Relaxed structures from a DFT study of Zr-Al divacancy in Zr4Al3 (P6/mmm)

They can include metastable forms and reference structures, such as a clean host or a free molecule. Learned potentials proposed many of the starting structures, and made any amorphous part.

A periodic cell (Al80Zr107), relaxed in r2SCAN:
187
Lattice="0 0 -16.1459 8.1645 -14.1413 0 -8.1645 -14.1413 0" pbc="T T T"
Al -1.353 -25.931 -16.141
Al 0.006 -23.571 -16.136
Al -1.345 -21.213 -16.136
Al 1.36 -21.21 -16.132
Al 2.714 -18.869 -16.136
Al -6.783 -16.5 -16.127
Al -4.053 -16.49 -16.115
Al -1.35 -16.516 -16.14
Al -5.396 -14.156 -16.086
Al -0.022 -14.163 -16.115
Al -6.786 -11.796 -16.129
Al -4.058 -11.826 -16.091
Al -1.372 -11.832 -16.086
Al 1.352 -11.803 -16.127
Al 4.084 -11.793 -16.141
Al -2.72 -9.449 -16.129
Al 2.723 -9.438 -16.142
Al -4.083 -7.077 -16.136
Al -1.36 -7.08 -16.141
Al 0.007 -4.72 -16.141
Al -1.352 -2.363 -16.142
Zr 2.73 -14.156 -14.754
Zr 2.73 -4.728 -14.754
Zr -2.717 -23.573 -14.746
Zr 0.024 -18.896 -14.652
Zr -8.153 -14.148 -14.741
Zr -5.438 -9.436 -14.741
Zr 0 -9.441 -14.741
Zr -2.72 -4.719 -14.746
Zr -2.673 -14.225 -14.349
Zr -2.738 -17.46 -13.522
Zr 0.161 -15.786 -13.522
Zr 5.45 -15.716 -13.455
Zr 5.447 -12.574 -13.453
Zr 2.721 -7.864 -13.455
Zr 0.001 -6.29 -13.453
Zr 0.011 -25.141 -13.446
Zr 0.002 -21.977 -13.409
Zr -2.699 -20.444 -13.431
Zr 2.703 -20.418 -13.409
Zr 2.726 -17.312 -13.431
Zr -5.409 -15.738 -13.408
Zr -5.46 -12.564 -13.427
Zr 0.005 -12.612 -13.408
Zr -2.718 -10.98 -13.427
Zr 2.719 -11.005 -13.45
Zr -2.726 -7.866 -13.446
Zr 0.006 -3.143 -13.45
Zr -8.156 -14.14 -12.16
Zr 2.749 -14.123 -12.175
Zr -5.436 -9.44 -12.165
Zr -0.005 -9.435 -12.16
Zr 5.439 -9.432 -12.171
Zr -2.715 -4.712 -12.171
Zr 2.692 -4.728 -12.175
Zr -0.011 -18.835 -11.715
Zr -1.614 -16.059 -11.358
Al -1.36 -25.922 -10.762
Al 1.352 -25.921 -10.752
Al -0.003 -23.575 -10.764
Al 1.379 -21.244 -10.753
Al 4.075 -16.486 -10.771
Al 6.791 -16.497 -10.764
Al -5.493 -14.133 -10.758
Al 5.449 -14.135 -10.768
Al -4.095 -11.763 -10.768
Al 4.093 -11.774 -10.757
Al -1.342 -11.737 -10.758
Al -2.721 -9.417 -10.752
Al 2.727 -9.416 -10.764
Al -4.075 -7.071 -10.764
Al -1.364 -7.07 -10.762
Al 1.353 -7.073 -10.768
Al 4.076 -7.059 -10.771
Al -0.014 -4.718 -10.757
Al -1.388 -21.241 -10.748
Al -2.766 -18.815 -10.747
Al 2.761 -18.846 -10.748
Al -4.236 -16.554 -10.686
Al 1.348 -16.439 -10.747
Al 0.125 -14.036 -10.686
Al 1.383 -11.746 -10.749
Al 1.317 -2.357 -10.749
Zr -2.728 -14.129 -9.6
Zr -2.718 -23.554 -9.363
Zr 2.715 -23.557 -9.355
Zr 5.429 -18.851 -9.363
Zr 2.759 -14.118 -9.344
Zr 8.141 -14.135 -9.345
Zr 0.007 -9.403 -9.345
Zr 2.683 -4.735 -9.343
Zr -2.767 -17.222 -8.153
Zr -0.031 -15.643 -8.153
Zr 0.001 -25.131 -8.071
Zr -0.003 -22.023 -8.096
Zr -2.753 -20.424 -8.101
Zr 2.745 -20.437 -8.096
Zr 2.735 -17.255 -8.101
Zr -5.47 -15.703 -8.07
Zr 5.434 -15.711 -8.071
Zr -5.429 -12.576 -8.094
Zr 5.445 -12.562 -8.066
Zr 0.006 -12.541 -8.07
Zr -2.723 -11.014 -8.094
Zr 2.726 -10.986 -8.063
Zr -2.73 -7.853 -8.071
Zr 2.725 -7.847 -8.071
Zr -0.008 -6.283 -8.066
Zr -0.013 -3.14 -8.063
Zr -0.014 -18.831 -7.198
Zr -2.719 -23.559 -6.778
Zr 5.433 -18.853 -6.778
Zr -5.443 -18.847 -6.772
Zr -2.725 -14.135 -6.843
Zr 2.715 -14.137 -6.772
Zr 8.164 -14.138 -6.772
Zr -5.444 -9.426 -6.777
Zr -0.003 -9.425 -6.772
Al -1.352 -16.513 -5.462
Al -1.358 -25.922 -5.377
Al 0.003 -23.555 -5.388
Al -4.071 -21.2 -5.392
Al -1.344 -21.176 -5.429
Al 1.343 -21.181 -5.427
Al 4.07 -21.207 -5.388
Al 2.683 -18.851 -5.429
Al -2.687 -18.843 -5.446
Al -6.803 -16.494 -5.376
Al -4.068 -16.49 -5.401
Al 1.333 -16.522 -5.446
Al 4.066 -16.502 -5.392
Al 6.8 -16.497 -5.376
Al -5.431 -14.139 -5.382
Al -0.014 -14.15 -5.401
Al 5.442 -14.14 -5.378
Al -6.798 -11.784 -5.381
Al -4.077 -11.794 -5.384
Al -1.369 -11.794 -5.382
Al 1.357 -11.783 -5.376
Al 4.083 -11.781 -5.375
Al -2.724 -9.432 -5.381
Al 2.723 -9.424 -5.376
Al -1.365 -7.071 -5.377
Al 1.36 -7.068 -5.378
Al -0.003 -4.713 -5.375
Zr -0.004 -18.848 -4.061
Zr -2.717 -23.563 -3.98
Zr -5.437 -18.85 -3.984
Zr 5.436 -18.856 -3.98
Zr -8.159 -14.141 -3.971
Zr -2.721 -14.141 -3.971
Zr 2.715 -14.144 -3.984
Zr -5.441 -9.431 -3.977
Zr -0.003 -9.433 -3.971
Zr 0.011 -25.14 -2.686
Zr 0.005 -21.985 -2.703
Zr -2.705 -20.418 -2.707
Zr 2.709 -20.424 -2.703
Zr -2.704 -17.283 -2.711
Zr 2.706 -17.294 -2.707
Zr -5.419 -15.713 -2.676
Zr -0.009 -15.727 -2.711
Zr 5.44 -15.719 -2.692
Zr -5.424 -12.582 -2.67
Zr -0.011 -12.591 -2.676
Zr 5.444 -12.574 -2.687
Zr -2.72 -11.021 -2.67
Zr 2.718 -11.006 -2.685
Zr -2.727 -7.865 -2.686
Zr 2.728 -7.857 -2.692
Zr 0.003 -6.288 -2.687
Zr 0.009 -3.143 -2.685
Zr -2.715 -23.574 -1.401
Zr -5.432 -18.862 -1.406
Zr 0.011 -18.873 -1.415
Zr 2.722 -14.154 -1.406
Zr -8.153 -14.147 -1.393
Zr -5.44 -9.433 -1.392
Zr 0 -9.441 -1.393
Zr -2.72 -4.722 -1.401
Zr -2.711 -14.16 -1.328
Al -2.701 -18.875 -0.024
Al 1.368 -16.526 -0.024
Al 4.089 -16.51 -0.002
Al 5.45 -14.148 0
Al 1.363 -7.08 0
Al 4.09 -7.082 -0.002

A periodic cell (Al80Zr107), relaxed in r2SCAN:
187
Lattice="0 0 -16.1459 8.1645 -14.1413 0 -8.1645 -14.1413 0" pbc="T T T"
Al -1.351 -21.197 -16.141
Al 1.354 -21.2 -16.141
Al 2.704 -18.855 -16.141
Al -2.705 -18.847 -16.119
Al -6.791 -16.494 -16.14
Al -4.064 -16.486 -16.112
Al -1.362 -16.496 -16.088
Al 1.346 -16.508 -16.119
Al -0.02 -14.151 -16.112
Al -5.419 -14.143 -16.129
Al -6.793 -11.787 -16.143
Al -4.071 -11.803 -16.13
Al -1.371 -11.806 -16.129
Al 1.351 -11.793 -16.14
Al -2.724 -9.438 -16.143
Zr -2.718 -23.569 -14.756
Zr -8.154 -14.142 -14.751
Zr -5.441 -9.431 -14.75
Zr -0.005 -9.437 -14.751
Zr -2.723 -4.717 -14.756
Zr -5.434 -18.852 -14.748
Zr 0 -18.854 -14.662
Zr 2.715 -14.148 -14.748
Zr -2.715 -14.152 -14.629
Zr 0.009 -25.144 -13.457
Zr 5.45 -15.718 -13.464
Zr 5.448 -12.571 -13.463
Zr 2.714 -11.005 -13.457
Zr -2.723 -7.866 -13.457
Zr 2.723 -7.865 -13.464
Zr -0.002 -6.29 -13.463
Zr 0.009 -3.139 -13.457
Zr 0 -21.98 -13.43
Zr -2.718 -20.441 -13.444
Zr 2.706 -20.417 -13.43
Zr 2.733 -17.294 -13.444
Zr -5.418 -15.706 -13.407
Zr -5.416 -12.59 -13.41
Zr -0.018 -12.588 -13.407
Zr -2.717 -11.032 -13.41
Zr -2.699 -17.27 -13.334
Zr -0.023 -15.726 -13.334
Zr 2.763 -14.122 -12.186
Zr 8.157 -14.142 -12.174
Zr 5.436 -9.452 -12.182
Zr -5.442 -9.429 -12.181
Zr 0.005 -9.421 -12.174
Zr -2.697 -4.72 -12.182
Zr 2.684 -4.74 -12.186
Zr 0.009 -18.871 -11.882
Zr -2.711 -14.159 -11.756
Al 1.354 -25.927 -10.768
Al -0.001 -23.581 -10.775
Al -1.378 -21.264 -10.77
Al 1.375 -21.237 -10.752
Al -2.818 -18.933 -10.811
Al 2.776 -18.866 -10.77
Al 1.477 -16.453 -10.811
Al 4.113 -16.499 -10.775
Al 5.452 -14.139 -10.764
Al 1.366 -11.79 -10.76
Al 4.088 -11.784 -10.761
Al 6.805 -11.786 -10.766
Al -2.717 -9.422 -10.768
Al 2.718 -9.435 -10.763
Al -4.071 -7.076 -10.775
Al -1.36 -7.072 -10.766
Al 1.354 -7.077 -10.764
Al 4.068 -7.097 -10.775
Al -0.003 -4.718 -10.761
Al -1.352 -2.357 -10.763
Al 1.363 -2.364 -10.76
Al -4.092 -16.543 -10.741
Al 0.044 -14.155 -10.741
Al -5.485 -14.144 -10.745
Al -4.094 -11.764 -10.734
Al -1.337 -11.749 -10.745
Zr -1.206 -16.765 -10.163
Zr -2.718 -23.563 -9.369
Zr 5.437 -18.855 -9.369
Zr 2.741 -14.131 -9.365
Zr -5.444 -9.426 -9.373
Zr 0 -9.429 -9.367
Zr 2.703 -4.725 -9.365
Zr 0.001 0 -9.367
Zr 0.002 -25.13 -8.083
Zr -0.002 -22.02 -8.1
Zr -2.723 -20.41 -8.108
Zr 2.743 -20.436 -8.1
Zr 2.708 -17.274 -8.108
Zr -5.498 -15.713 -8.075
Zr 5.438 -15.713 -8.078
Zr -5.477 -12.551 -8.09
Zr 5.441 -12.569 -8.077
Zr 0.028 -12.523 -8.075
Zr -2.72 -10.959 -8.09
Zr 2.725 -10.991 -8.073
Zr -2.731 -7.853 -8.083
Zr 2.725 -7.851 -8.078
Zr 0 -6.283 -8.077
Zr -0.009 -3.142 -8.073
Zr -2.882 -17.29 -7.961
Zr 0.086 -15.576 -7.961
Zr -2.724 -14.137 -7.3
Zr -0.039 -18.787 -7.2
Zr -2.721 -23.558 -6.787
Zr 2.716 -23.56 -6.785
Zr -5.446 -18.846 -6.773
Zr 5.433 -18.85 -6.787
Zr 2.716 -14.134 -6.773
Zr 8.16 -14.138 -6.781
Zr 0 -9.421 -6.781
Al -1.362 -25.919 -5.389
Al -0.001 -23.55 -5.398
Al -4.073 -21.201 -5.399
Al -1.346 -21.173 -5.437
Al 1.34 -21.175 -5.436
Al 4.067 -21.201 -5.398
Al -2.698 -18.844 -5.397
Al 2.681 -18.848 -5.437
Al -6.807 -16.488 -5.383
Al -4.083 -16.467 -5.378
Al -1.371 -16.48 -5.407
Al 1.34 -16.513 -5.397
Al 4.069 -16.501 -5.399
Al 6.796 -16.495 -5.386
Al -5.419 -14.131 -5.422
Al -0.026 -14.124 -5.378
Al 5.439 -14.137 -5.386
Al -6.798 -11.782 -5.393
Al -4.07 -11.805 -5.434
Al -1.381 -11.8 -5.422
Al 1.354 -11.776 -5.383
Al 4.083 -11.777 -5.383
Al -2.726 -9.431 -5.393
Al 2.723 -9.419 -5.386
Al -1.366 -7.066 -5.389
Al 1.36 -7.065 -5.386
Al -0.006 -4.711 -5.383
Zr -0.006 -18.844 -4.054
Zr -2.726 -14.134 -4.072
Zr -2.72 -23.559 -3.986
Zr 2.718 -23.562 -3.988
Zr -5.444 -18.85 -3.972
Zr 5.434 -18.852 -3.986
Zr 2.718 -14.138 -3.972
Zr 8.162 -14.135 -3.981
Zr -0.004 -9.422 -3.981
Zr 0.008 -25.132 -2.701
Zr 0 -21.976 -2.71
Zr -2.708 -20.407 -2.707
Zr 2.703 -20.416 -2.71
Zr -2.711 -17.27 -2.689
Zr 2.698 -17.285 -2.706
Zr -5.423 -15.702 -2.698
Zr -0.017 -15.714 -2.689
Zr 5.435 -15.713 -2.697
Zr -5.426 -12.576 -2.705
Zr -0.019 -12.581 -2.698
Zr 5.441 -12.568 -2.697
Zr -2.725 -11.016 -2.705
Zr 2.715 -10.999 -2.695
Zr -2.732 -7.859 -2.701
Zr 2.727 -7.85 -2.697
Zr 0 -6.282 -2.697
Zr 0.004 -3.136 -2.695
Zr -2.718 -23.563 -1.409
Zr -0.002 -18.852 -1.407
Zr 5.436 -18.855 -1.409
Zr -5.434 -18.849 -1.394
Zr -8.156 -14.14 -1.403
Zr -2.719 -14.145 -1.406
Zr 2.711 -14.146 -1.394
Zr -5.442 -9.428 -1.405
Zr -0.005 -9.434 -1.403
Al -1.355 -25.925 -0.006
Al 0.005 -23.564 -0.001
Al -4.076 -21.208 -0.003
Al 4.076 -21.213 -0.001
Al 4.076 -16.502 -0.003
Al 5.443 -14.143 -0.005
Al 4.08 -11.787 -0.004
Al 2.72 -9.43 -0.006
Al -1.364 -7.075 -0.006
Al 1.362 -7.071 -0.005
Al 0.004 -4.713 -0.004
Al -1.358 -2.357 -0.006

A periodic cell (Al80Zr107), relaxed in r2SCAN:
187
Lattice="0 0 -16.1459 8.1645 -14.1413 0 -8.1645 -14.1413 0" pbc="T T T"
Al -4.071 -16.486 -16.142
Al -1.362 -16.496 -16.128
Al -0.016 -14.145 -16.142
Al -4.078 -11.791 -16.142
Zr -0.001 -28.277 -14.751
Zr -2.718 -23.555 -14.751
Zr 2.717 -23.562 -14.753
Zr 5.43 -18.852 -14.751
Zr -5.436 -18.845 -14.753
Zr 2.709 -14.142 -14.753
Zr -0.004 -9.424 -14.751
Zr -0.007 -18.842 -14.721
Zr -2.725 -14.136 -14.682
Zr 0 -25.126 -13.457
Zr -5.459 -15.702 -13.455
Zr 5.428 -15.715 -13.455
Zr -0.001 -12.551 -13.455
Zr 5.442 -12.563 -13.46
Zr 2.723 -10.989 -13.462
Zr -2.733 -7.849 -13.457
Zr 2.731 -7.844 -13.455
Zr -0.006 -6.281 -13.46
Zr -0.009 -3.139 -13.462
Zr -0.004 -21.975 -13.449
Zr -2.71 -20.402 -13.44
Zr 2.704 -20.411 -13.449
Zr 2.695 -17.281 -13.44
Zr -2.723 -17.246 -13.394
Zr -0.032 -15.692 -13.394
Zr -5.43 -12.573 -13.433
Zr -2.725 -11.011 -13.433
Zr -2.717 -23.552 -12.166
Zr 2.713 -23.555 -12.174
Zr 5.426 -18.851 -12.166
Zr 2.751 -14.125 -12.183
Zr 8.141 -14.134 -12.178
Zr 0.006 -9.403 -12.178
Zr 2.692 -4.731 -12.183
Zr -0.004 -18.848 -12.1
Zr -2.723 -14.139 -11.899
Al -1.362 -25.919 -10.765
Al 1.351 -25.917 -10.774
Al -0.004 -23.552 -10.76
Al -4.065 -21.182 -10.754
Al 4.07 -21.2 -10.761
Al -4.195 -16.553 -10.849
Al 4.048 -16.498 -10.754
Al 6.788 -16.5 -10.763
Al -5.488 -14.134 -10.771
Al 0.104 -14.071 -10.849
Al 5.441 -14.139 -10.759
Al -4.097 -11.759 -10.763
Al 1.376 -11.76 -10.772
Al 4.089 -11.777 -10.768
Al -1.345 -11.742 -10.771
Al -2.724 -9.415 -10.774
Al 2.731 -9.415 -10.763
Al -1.366 -7.067 -10.765
Al 1.36 -7.068 -10.759
Al -0.01 -4.716 -10.768
Al 1.332 -2.358 -10.772
Al -1.35 -21.176 -10.725
Al 1.345 -21.185 -10.727
Al -2.654 -18.794 -10.72
Al 2.685 -18.846 -10.725
Al 1.274 -16.526 -10.72
Zr -1.597 -16.09 -10.039
Zr -2.721 -23.563 -9.365
Zr 5.438 -18.853 -9.365
Zr -8.154 -14.141 -9.372
Zr 2.733 -14.141 -9.364
Zr -5.44 -9.432 -9.373
Zr -0.006 -9.436 -9.372
Zr 2.716 -4.723 -9.364
Zr 0.017 -18.885 -9.059
Zr 0.01 -25.143 -8.078
Zr -0.001 -22.027 -8.054
Zr 2.748 -20.44 -8.054
Zr -5.401 -15.738 -8.114
Zr 5.452 -15.716 -8.069
Zr -5.457 -12.568 -8.1
Zr 0 -12.619 -8.114
Zr 5.443 -12.574 -8.077
Zr -2.716 -10.985 -8.1
Zr 2.717 -11.009 -8.078
Zr -2.724 -7.866 -8.078
Zr 2.72 -7.865 -8.069
Zr 0.003 -6.287 -8.077
Zr 0.011 -3.144 -8.078
Zr -2.756 -20.485 -8.034
Zr 2.789 -17.283 -8.034
Zr -2.739 -17.472 -7.909
Zr 0.172 -15.791 -7.909
Zr -2.658 -14.252 -7.163
Zr 2.729 -14.153 -6.775
Zr -8.151 -14.148 -6.792
Zr -5.439 -9.435 -6.788
Zr -0.001 -9.443 -6.792
Zr 5.444 -9.433 -6.78
Zr -2.717 -4.717 -6.78
Zr 2.727 -4.726 -6.775
Al -1.353 -25.935 -5.388
Al 0.005 -23.589 -5.382
Al -1.38 -21.261 -5.389
Al 1.385 -21.253 -5.404
Al 2.774 -18.863 -5.389
Al -6.789 -16.496 -5.4
Al -4.077 -16.48 -5.384
Al -1.386 -16.455 -5.355
Al 4.112 -16.497 -5.365
Al -5.404 -14.151 -5.44
Al -0.019 -14.137 -5.384
Al 5.457 -14.143 -5.382
Al -6.787 -11.8 -5.4
Al -4.06 -11.823 -5.441
Al -1.372 -11.823 -5.44
Al 1.351 -11.796 -5.4
Al 4.084 -11.792 -5.39
Al -2.716 -9.45 -5.4
Al 2.715 -9.441 -5.384
Al -4.068 -7.085 -5.382
Al -1.356 -7.082 -5.388
Al 1.355 -7.083 -5.382
Al 4.066 -7.096 -5.365
Al 0.006 -4.719 -5.39
Al -1.346 -2.359 -5.384
Al -2.776 -18.88 -5.327
Al 1.41 -16.463 -5.327
Zr 0.002 -18.859 -4.421
Zr -8.153 -14.145 -3.986
Zr -2.722 -14.141 -4.041
Zr 2.732 -14.134 -3.968
Zr -5.434 -9.443 -3.984
Zr -0.003 -9.439 -3.986
Zr 5.44 -9.445 -3.974
Zr -2.705 -4.72 -3.974
Zr 2.71 -4.719 -3.968
Zr 0.01 -25.143 -2.7
Zr 0.003 -21.974 -2.737
Zr -2.699 -20.417 -2.724
Zr 2.7 -20.418 -2.737
Zr -2.702 -17.285 -2.717
Zr 2.702 -17.298 -2.724
Zr -5.427 -15.709 -2.705
Zr -0.009 -15.73 -2.717
Zr 5.446 -15.714 -2.692
Zr -5.428 -12.581 -2.71
Zr -0.012 -12.582 -2.705
Zr 5.447 -12.574 -2.694
Zr -2.72 -11.017 -2.71
Zr 2.714 -11.004 -2.695
Zr -2.724 -7.866 -2.7
Zr 2.721 -7.86 -2.692
Zr 0.001 -6.291 -2.694
Zr 0.008 -3.139 -2.695
Zr -0.002 -18.851 -1.494
Zr -2.718 -23.564 -1.403
Zr -5.438 -18.85 -1.397
Zr 5.437 -18.856 -1.403
Zr -8.159 -14.14 -1.405
Zr -2.722 -14.14 -1.413
Zr 2.715 -14.143 -1.397
Zr -5.443 -9.427 -1.408
Zr -0.004 -9.431 -1.405
Al -1.359 -25.92 -0.005
Al 0.001 -23.557 -0.012
Al -4.074 -21.202 -0.007
Al -1.353 -21.19 -0.015
Al 1.349 -21.192 -0.019
Al 4.072 -21.207 -0.012
Al 2.699 -18.851 -0.015
Al -2.705 -18.844 -0.003
Al -6.801 -16.493 -0.005
Al 1.343 -16.507 -0.003
Al 4.07 -16.5 -0.007
Al 6.799 -16.496 -0.005
Al -5.43 -14.138 0.001
Al 5.439 -14.14 -0.003
Al -6.799 -11.781 -0.001
Al -1.37 -11.794 0.001
Al 1.355 -11.784 -0.005
Al 4.082 -11.781 -0.003
Al -2.727 -9.43 -0.002
Al 2.722 -9.422 -0.005
Al -1.367 -7.07 -0.005
Al 1.362 -7.067 -0.003
Al -0.002 -4.712 -0.003

A periodic cell (Al80Zr107), relaxed in r2SCAN:
187
Lattice="0 0 -16.1459 8.1645 -14.1413 0 -8.1645 -14.1413 0" pbc="T T T"
Al 1.356 -21.204 -16.143
Al -2.706 -18.848 -16.126
Al -6.786 -16.495 -16.135
Al -4.053 -16.475 -16.082
Al -1.368 -16.485 -16.065
Al 1.348 -16.508 -16.126
Al -0.034 -14.154 -16.082
Al -5.403 -14.146 -16.098
Al -6.79 -11.79 -16.14
Al -4.063 -11.817 -16.1
Al -1.376 -11.822 -16.098
Al 1.35 -11.798 -16.135
Al -2.723 -9.442 -16.14
Zr -2.718 -23.573 -14.755
Zr -5.435 -18.861 -14.755
Zr 2.723 -14.15 -14.755
Zr -5.441 -9.43 -14.751
Zr -2.72 -4.719 -14.755
Zr 0.005 -18.863 -14.683
Zr -8.154 -14.145 -14.749
Zr -0.002 -9.438 -14.749
Zr -2.707 -14.165 -14.33
Zr 0.01 -25.145 -13.457
Zr -2.726 -20.456 -13.457
Zr 2.75 -17.295 -13.457
Zr 5.457 -15.717 -13.465
Zr 5.452 -12.574 -13.461
Zr 2.719 -11.009 -13.456
Zr -2.722 -7.867 -13.457
Zr 2.719 -7.87 -13.465
Zr -0.001 -6.295 -13.461
Zr 0.011 -3.146 -13.456
Zr 0.003 -21.984 -13.433
Zr 2.709 -20.422 -13.433
Zr -2.69 -17.355 -13.374
Zr 0.046 -15.775 -13.374
Zr -5.455 -15.742 -13.426
Zr -5.465 -12.561 -13.431
Zr 0.032 -12.574 -13.426
Zr -2.717 -10.975 -13.431
Zr -8.149 -14.147 -12.165
Zr 2.761 -14.122 -12.184
Zr 5.438 -9.453 -12.182
Zr -5.435 -9.441 -12.172
Zr -0.002 -9.443 -12.165
Zr -2.696 -4.722 -12.182
Zr 2.686 -4.738 -12.183
Zr 0.009 -18.87 -11.926
Al -1.356 -25.928 -10.765
Al 1.355 -25.927 -10.763
Al 0 -23.581 -10.775
Al -1.377 -21.261 -10.769
Al 1.375 -21.236 -10.76
Al -2.845 -18.962 -10.841
Al 2.773 -18.865 -10.769
Al -4.068 -16.559 -10.78
Al 4.128 -16.499 -10.778
Al 1.516 -16.445 -10.841
Al -5.481 -14.152 -10.779
Al 0.046 -14.184 -10.78
Al 5.458 -14.139 -10.77
Al -4.099 -11.754 -10.774
Al -1.332 -11.756 -10.779
Al 1.369 -11.798 -10.756
Al 4.092 -11.784 -10.76
Al -2.717 -9.423 -10.763
Al 2.717 -9.441 -10.764
Al -4.071 -7.077 -10.775
Al -1.36 -7.075 -10.765
Al 1.352 -7.082 -10.77
Al 4.061 -7.11 -10.778
Al -0.005 -4.721 -10.76
Al -1.346 -2.359 -10.764
Al 1.369 -2.37 -10.756
Zr -1.104 -16.943 -10.164
Zr -2.708 -14.163 -9.816
Zr -2.715 -23.563 -9.368
Zr 2.716 -23.558 -9.362
Zr 5.436 -18.858 -9.368
Zr 2.753 -14.128 -9.352
Zr 8.16 -14.144 -9.357
Zr 0.005 -9.425 -9.357
Zr 2.695 -4.734 -9.352
Zr 0.006 -25.131 -8.081
Zr -0.002 -22.017 -8.1
Zr -2.725 -20.386 -8.119
Zr 2.74 -20.434 -8.1
Zr 2.688 -17.26 -8.119
Zr -5.446 -15.686 -8.096
Zr 5.438 -15.713 -8.077
Zr -5.423 -12.58 -8.119
Zr -0.021 -12.554 -8.097
Zr 5.443 -12.566 -8.074
Zr -2.723 -11.021 -8.119
Zr 2.723 -10.992 -8.073
Zr -2.731 -7.857 -8.081
Zr 2.725 -7.852 -8.077
Zr -0.003 -6.283 -8.074
Zr -0.006 -3.14 -8.072
Zr -2.882 -17.212 -8.005
Zr 0.019 -15.538 -8.005
Zr -0.047 -18.773 -7.178
Zr -2.744 -14.102 -6.876
Zr 0 -28.278 -6.781
Zr -2.72 -23.557 -6.786
Zr 2.718 -23.562 -6.786
Zr 5.433 -18.85 -6.786
Zr 2.714 -14.129 -6.773
Zr -0.003 -9.425 -6.781
Zr 2.715 -4.7 -6.773
Al -1.36 -25.918 -5.386
Al 0 -23.549 -5.399
Al -4.072 -21.195 -5.401
Al -1.348 -21.166 -5.441
Al 1.338 -21.172 -5.436
Al 4.066 -21.202 -5.399
Al -2.698 -18.835 -5.412
Al 2.676 -18.842 -5.441
Al -4.088 -16.472 -5.357
Al -1.37 -16.482 -5.387
Al 1.332 -16.508 -5.412
Al 4.063 -16.498 -5.401
Al 6.797 -16.493 -5.385
Al -5.434 -14.129 -5.391
Al -0.019 -14.123 -5.357
Al 5.438 -14.137 -5.386
Al -6.802 -11.779 -5.391
Al -4.08 -11.788 -5.395
Al -1.375 -11.785 -5.391
Al 1.355 -11.774 -5.38
Al 4.081 -11.776 -5.381
Al -2.726 -9.426 -5.391
Al 2.721 -9.418 -5.385
Al -1.367 -7.067 -5.386
Al 1.36 -7.064 -5.386
Al -0.006 -4.708 -5.381
Al 1.356 -2.346 -5.38
Zr -0.009 -18.838 -4.053
Zr 0 -28.276 -3.981
Zr -2.72 -23.557 -3.989
Zr 2.72 -23.565 -3.989
Zr 5.433 -18.851 -3.989
Zr -5.442 -18.844 -3.976
Zr -2.731 -14.125 -3.966
Zr 2.712 -14.136 -3.976
Zr -0.005 -9.424 -3.981
Zr 0.007 -25.133 -2.695
Zr 0 -21.977 -2.711
Zr -2.709 -20.406 -2.705
Zr 2.704 -20.416 -2.711
Zr -2.711 -17.271 -2.67
Zr 2.699 -17.285 -2.705
Zr -5.426 -15.704 -2.674
Zr -0.016 -15.715 -2.67
Zr 5.436 -15.713 -2.696
Zr -5.429 -12.574 -2.678
Zr -0.015 -12.58 -2.674
Zr 5.441 -12.568 -2.694
Zr -2.725 -11.012 -2.678
Zr 2.716 -11 -2.689
Zr -2.731 -7.858 -2.695
Zr 2.727 -7.85 -2.696
Zr 0 -6.282 -2.694
Zr 0.004 -3.138 -2.689
Zr -2.718 -23.565 -1.41
Zr -5.434 -18.853 -1.397
Zr 0.001 -18.856 -1.41
Zr 5.439 -18.856 -1.41
Zr -8.156 -14.141 -1.401
Zr 2.716 -14.148 -1.397
Zr -5.443 -9.426 -1.405
Zr -0.004 -9.434 -1.401
Zr -2.716 -14.15 -1.321
Al -1.355 -25.927 -0.004
Al 0.004 -23.566 -0.001
Al -4.077 -21.215 -0.005
Al -1.351 -21.204 0.001
Al 4.078 -21.213 -0.001
Al 2.71 -18.859 0.001
Al 4.083 -16.503 -0.005
Al 5.447 -14.144 -0.007
Al 4.084 -11.788 -0.003
Al 2.722 -9.433 -0.006
Al -1.362 -7.076 -0.004
Al 1.361 -7.075 -0.007
Al 0.003 -4.717 -0.003
Al -1.356 -2.359 -0.006
